Relaxed structures: Cs2CdS2

In Cs2CdS2, a fraction x of the S atoms was replaced by Se. Every composition used one cell of 10 atoms with 4 of these sites, and the atoms and the lattice relaxed.

Cs2CdS2 (Ibam), relaxed in LDA (GPAW):
{"group": "Ibam", "cell": {"a": 7.18, "b": 13.63, "c": 6.56}, "sites": [["Cd", "4a", 0, 0, 0.25], ["Cs", "8j", 0.1621, 0.352, 0.5], ["S", "8j", 0.189, 0.1004, 0.5]]}

Cs2CdS2 (Ibam), relaxed in r2SCAN+D3(BJ)-ATM (our DFT code):
{"group": "Ibam", "cell": {"a": 7.381, "b": 13.953, "c": 6.722}, "sites": [["Cd", "4a", 0, 0, 0.25], ["Cs", "8j", 0.161, 0.3515, 0.5], ["S", "8j", 0.1865, 0.0995, 0.5]]}

Cs2CdS2 (Ibam), relaxed in SCAN+rVV10 (VASP):
{"group": "Ibam", "cell": {"a": 7.358, "b": 13.937, "c": 6.708}, "sites": [["Cd", "4a", 0, 0, 0.25], ["Cs", "8j", 0.1613, 0.3513, 0.5], ["S", "8j", 0.1868, 0.0999, 0.5]]}

Cs2CdS2 (Ibam), relaxed in LC-ωPBE+SOC (our DFT code):
{"group": "Ibam", "cell": {"a": 7.394, "b": 13.915, "c": 6.7}, "sites": [["Cd", "4a", 0, 0, 0.25], ["Cs", "8j", 0.1631, 0.352, 0.5], ["S", "8j", 0.1831, 0.098, 0.5]]}

Cs2CdS2 (Ibam), relaxed in rev-vdW-DF2 (CP2K):
{"group": "Ibam", "cell": {"a": 7.429, "b": 14.026, "c": 6.815}, "sites": [["Cd", "4a", 0, 0, 0.25], ["Cs", "8j", 0.1616, 0.3521, 0.5], ["S", "8j", 0.1868, 0.1003, 0.5]]}

Cs4Cd2SeS3 (Cm), relaxed in PBEsol (our DFT code):
{"group": "Cm", "cell": {"a": 15.612, "b": 6.737, "c": 7.383, "beta": 116.82}, "sites": [["Cd", "4b", 0.4972, 0.2527, 0.9947], ["Cs", "2a", 0.1464, 0, 0.4814], ["Cs", "2a", 0.1499, 0.5, 0.8201], ["Cs", "2a", 0.3484, 0, 0.1863], ["Cs", "2a", 0.3602, 0.5, 0.5194], ["S", "2a", 0.0975, 0, 0.9059], ["S", "2a", 0.3995, 0.5, 0.0885], ["S", "2a", 0.4003, 0, 0.7179], ["Se", "2a", 0.1033, 0.5, 0.2909]]}

Cs4Cd2SeS3 (Cm), relaxed in r2SCAN (our DFT code):
{"group": "Cm", "cell": {"a": 15.846, "b": 6.824, "c": 7.496, "beta": 116.68}, "sites": [["Cd", "4b", 0.4974, 0.2526, 0.9949], ["Cs", "2a", 0.147, 0, 0.4829], ["Cs", "2a", 0.1508, 0.5, 0.819], ["Cs", "2a", 0.3473, 0, 0.1867], ["Cs", "2a", 0.3597, 0.5, 0.5188], ["S", "2a", 0.0967, 0, 0.9067], ["S", "2a", 0.4002, 0.5, 0.0872], ["S", "2a", 0.4011, 0, 0.7213], ["Se", "2a", 0.1025, 0.5, 0.2877]]}

Cs4Cd2SeS3 (Cm), relaxed in r2SCAN+D3(BJ)-ATM (our DFT code):
{"group": "Cm", "cell": {"a": 15.739, "b": 6.779, "c": 7.447, "beta": 116.61}, "sites": [["Cd", "4b", 0.4973, 0.2524, 0.9947], ["Cs", "2a", 0.1473, 0, 0.4844], ["Cs", "2a", 0.1513, 0.5, 0.818], ["Cs", "2a", 0.347, 0, 0.1888], ["Cs", "2a", 0.3594, 0.5, 0.5176], ["S", "2a", 0.0973, 0, 0.9058], ["S", "2a", 0.3996, 0.5, 0.0879], ["S", "2a", 0.4005, 0, 0.7191], ["Se", "2a", 0.103, 0.5, 0.2891]]}

Cs2CdSeS (Ima2), relaxed in PBEsol (our DFT code):
{"group": "Ima2", "cell": {"a": 6.807, "b": 7.415, "c": 14.087}, "sites": [["Cd", "4a", 0, 0, 0.2556], ["Cs", "4b", 0.25, 0.1739, 0.6008], ["Cs", "4b", 0.25, 0.6584, 0.394], ["S", "4b", 0.25, 0.1841, 0.3505], ["Se", "4b", 0.25, 0.6918, 0.649]]}

Cs2CdSeS (Ima2), relaxed in r2SCAN (our DFT code):
{"group": "Ima2", "cell": {"a": 6.894, "b": 7.531, "c": 14.315}, "sites": [["Cd", "4a", 0, 0, 0.2554], ["Cs", "4b", 0.25, 0.1721, 0.6001], ["Cs", "4b", 0.25, 0.6577, 0.3949], ["S", "4b", 0.25, 0.1815, 0.3498], ["Se", "4b", 0.25, 0.6901, 0.6499]]}

Cs2CdSeS (Ima2), relaxed in LDA (GPAW):
{"group": "Ima2", "cell": {"a": 6.686, "b": 7.274, "c": 13.894}, "sites": [["Cd", "4a", 0, 0, 0.2557], ["Cs", "4b", 0.25, 0.1731, 0.6], ["Cs", "4b", 0.25, 0.6571, 0.3945], ["S", "4b", 0.25, 0.1859, 0.3513], ["Se", "4b", 0.25, 0.6931, 0.6484]]}

Cs2CdSeS (Ima2), relaxed in r2SCAN+D3(BJ)-ATM (our DFT code):
{"group": "Ima2", "cell": {"a": 6.848, "b": 7.48, "c": 14.226}, "sites": [["Cd", "4a", 0, 0, 0.2555], ["Cs", "4b", 0.25, 0.1708, 0.5996], ["Cs", "4b", 0.25, 0.6561, 0.3952], ["S", "4b", 0.25, 0.1831, 0.3504], ["Se", "4b", 0.25, 0.6913, 0.6494]]}

Cs2CdSeS (Ima2), relaxed in SCAN+rVV10 (VASP):
{"group": "Ima2", "cell": {"a": 6.838, "b": 7.438, "c": 14.212}, "sites": [["Cd", "4a", 0, 0, 0.2554], ["Cs", "4b", 0.25, 0.1717, 0.5992], ["Cs", "4b", 0.25, 0.6564, 0.3953], ["S", "4b", 0.25, 0.1834, 0.351], ["Se", "4b", 0.25, 0.6916, 0.6491]]}

Cs2CdSeS (Ima2), relaxed in LC-ωPBE+SOC (our DFT code):
{"group": "Ima2", "cell": {"a": 6.824, "b": 7.493, "c": 14.192}, "sites": [["Cd", "4a", 0, 0, 0.2552], ["Cs", "4b", 0.25, 0.1724, 0.6004], ["Cs", "4b", 0.25, 0.6587, 0.395], ["S", "4b", 0.25, 0.1792, 0.3486], ["Se", "4b", 0.25, 0.6881, 0.6508]]}

Cs2CdSeS (Ima2), relaxed in rev-vdW-DF2 (CP2K):
{"group": "Ima2", "cell": {"a": 6.95, "b": 7.542, "c": 14.32}, "sites": [["Cd", "4a", 0, 0, 0.256], ["Cs", "4b", 0.25, 0.1719, 0.6001], ["Cs", "4b", 0.25, 0.6556, 0.3941], ["S", "4b", 0.25, 0.1836, 0.3512], ["Se", "4b", 0.25, 0.6907, 0.6485]]}

Cs4Cd2Se3S (Cm), relaxed in PBEsol (our DFT code):
{"group": "Cm", "cell": {"a": 15.903, "b": 6.861, "c": 7.478, "beta": 116.68}, "sites": [["Cd", "4b", 0.4971, 0.2531, 0], ["Cs", "2a", 0.1419, 0, 0.4703], ["Cs", "2a", 0.1528, 0.5, 0.8247], ["Cs", "2a", 0.3534, 0, 0.1875], ["Cs", "2a", 0.3573, 0.5, 0.5181], ["S", "2a", 0.4019, 0.5, 0.0913], ["Se", "2a", 0.101, 0.5, 0.288], ["Se", "2a", 0.1018, 0, 0.9082], ["Se", "2a", 0.3957, 0, 0.712]]}

Cs4Cd2Se3S (Cm), relaxed in r2SCAN (our DFT code):
{"group": "Cm", "cell": {"a": 16.14, "b": 6.948, "c": 7.598, "beta": 116.57}, "sites": [["Cd", "4b", 0.4973, 0.2529, 0.0001], ["Cs", "2a", 0.1423, 0, 0.4719], ["Cs", "2a", 0.1539, 0.5, 0.8233], ["Cs", "2a", 0.3524, 0, 0.1884], ["Cs", "2a", 0.3566, 0.5, 0.5167], ["S", "2a", 0.4028, 0.5, 0.0902], ["Se", "2a", 0.1001, 0.5, 0.285], ["Se", "2a", 0.1009, 0, 0.909], ["Se", "2a", 0.3964, 0, 0.7154]]}

Cs4Cd2Se3S (Cm), relaxed in r2SCAN+D3(BJ)-ATM (our DFT code):
{"group": "Cm", "cell": {"a": 16.022, "b": 6.9, "c": 7.546, "beta": 116.47}, "sites": [["Cd", "4b", 0.4972, 0.2527, 0.0001], ["Cs", "2a", 0.1426, 0, 0.4729], ["Cs", "2a", 0.1545, 0.5, 0.8217], ["Cs", "2a", 0.352, 0, 0.19], ["Cs", "2a", 0.3564, 0.5, 0.5152], ["S", "2a", 0.4021, 0.5, 0.0914], ["Se", "2a", 0.1007, 0.5, 0.2868], ["Se", "2a", 0.1015, 0, 0.908], ["Se", "2a", 0.3958, 0, 0.7138]]}

Cs2CdSe2 (Ibam), relaxed in r2SCAN+D3(BJ)-ATM (our DFT code):
{"group": "Ibam", "cell": {"a": 7.585, "b": 14.488, "c": 6.965}, "sites": [["Cd", "4a", 0, 0, 0.25], ["Cs", "8j", 0.1668, 0.3534, 0.5], ["Se", "8j", 0.1883, 0.1015, 0.5]]}

Cs2CdSe2 (Ibam), relaxed in SCAN+rVV10 (VASP):
{"group": "Ibam", "cell": {"a": 7.541, "b": 14.48, "c": 6.947}, "sites": [["Cd", "4a", 0, 0, 0.25], ["Cs", "8j", 0.169, 0.3527, 0.5], ["Se", "8j", 0.1896, 0.1015, 0.5]]}

Cs2CdSe2 (Ibam), relaxed in LC-ωPBE+SOC (our DFT code):
{"group": "Ibam", "cell": {"a": 7.597, "b": 14.456, "c": 6.939}, "sites": [["Cd", "4a", 0, 0, 0.25], ["Cs", "8j", 0.1689, 0.3539, 0.5], ["Se", "8j", 0.1847, 0.0998, 0.5]]}
